Relaxed structures: KTaO3/CaZrO3 on CaZrO3(001)

Each layer is strained to the substrate's lattice, and an alloy is one ordered cell. In a superlattice, the layers' middles were held while the interfaces relaxed.

A superlattice of the two layers (Ca11K13O72Ta13Zr11), relaxed in r2SCAN:
120
Lattice="5.671 0 0 0 5.671 0 0 0 47.9402" pbc="T T T"
Ta 2.774 2.825 0.022
Zr 0.017 5.64 0.031
O 4.029 1.322 0.389
O 4.386 4.066 0.4
O 0.513 0.206 2.036
Ca 5.642 2.6 1.956
O 2.347 3.001 1.996
Ca 2.832 5.441 1.957
O 3.913 1.069 3.585
O 4.589 3.904 3.587
Zr 2.861 2.828 4.031
Zr 5.642 5.667 4.032
O 1.706 4.521 4.437
O 1.132 1.688 4.459
Ca 2.763 0.256 6
O 3.448 2.595 6.018
Ca 0.069 3.092 6.004
O 5.055 5.429 6.024
O 1.128 1.706 7.565
O 1.707 4.541 7.565
Zr 0 0 8.018
Zr 2.836 2.836 8.018
O 3.964 1.13 8.471
O 4.543 3.965 8.471
O 0.604 0.229 10.023
Ca 5.61 2.574 10.023
O 2.232 3.065 10.023
Ca 2.897 5.41 10.023
O 3.964 1.13 11.574
O 4.543 3.965 11.574
Zr 0 0 12.027
Zr 2.836 2.836 12.027
O 1.128 1.706 12.48
O 1.707 4.541 12.48
Ca 2.774 0.261 14.032
O 3.439 2.606 14.032
Ca 0.061 3.097 14.032
O 5.067 5.442 14.032
O 1.13 1.694 15.545
O 1.686 4.535 15.588
Zr 5.65 0.019 16.026
Zr 2.827 2.834 16.024
O 3.933 1.116 16.464
O 4.526 3.975 16.527
O 0.57 0.29 18.024
O 2.235 3.009 18.018
Ca 5.57 2.624 18.119
Ca 2.856 5.409 18.061
O 3.955 1.184 19.58
O 4.496 4.003 19.767
Zr 0.022 0.033 19.999
Zr 2.742 2.813 20.011
O 1.683 4.572 20.182
O 0.971 1.843 20.452
K 2.836 0.084 22.083
O 3.185 2.826 22.129
Ca 5.578 3.1 22.054
O 5.495 5.496 22.144
O 1.402 1.432 23.93
O 1.403 4.191 23.935
Ta 2.853 2.917 24.047
Ta 5.66 0.092 24.053
O 4.284 1.413 24.123
O 4.271 4.23 24.168
O 2.799 2.804 26.046
O 0.088 5.648 26.048
K 2.839 0.029 26.061
K 0.01 2.867 26.07
Ta 5.666 0.051 28.034
O 4.275 1.4 28.013
Ta 2.823 2.886 28.033
O 4.267 4.238 28.013
O 1.434 1.402 28.055
O 1.439 4.236 28.051
K 2.838 0.011 30.026
O 2.854 2.826 30.02
K 5.67 2.847 30.026
O 0.001 5.66 30.019
Ta 0 0 32.008
O 1.418 1.418 32.008
O 4.253 1.418 32.008
Ta 2.836 2.836 32.008
O 1.418 4.253 32.008
O 4.253 4.253 32.008
O 0 0 33.999
K 2.836 0 33.999
K 0 2.836 33.999
O 2.836 2.836 33.999
Ta 0 0 35.991
O 1.418 1.418 35.991
O 4.253 1.418 35.991
Ta 2.836 2.836 35.991
O 1.418 4.253 35.991
O 4.253 4.253 35.991
O 0 0 37.982
K 2.835 0 37.982
K 0 2.835 37.982
O 2.835 2.835 37.982
O 1.42 1.435 39.965
O 4.253 1.437 39.975
Ta 2.841 2.817 39.969
O 1.421 4.269 39.964
O 4.253 4.268 39.975
Ta 0.008 5.652 39.976
O 0.017 0.013 41.95
K 2.845 0.018 41.953
K 0.015 2.853 41.953
O 2.815 2.851 41.965
O 4.25 1.442 43.909
Ta 2.88 2.893 43.943
O 4.243 4.268 43.909
Ta 0.031 0.059 43.958
O 1.418 1.436 43.981
O 1.42 4.265 43.981
O 5.564 0.013 45.895
K 2.845 0.054 45.893
K 0.005 2.888 45.89
O 2.956 2.849 45.978
O 1.229 1.709 47.858
O 1.69 4.48 47.868
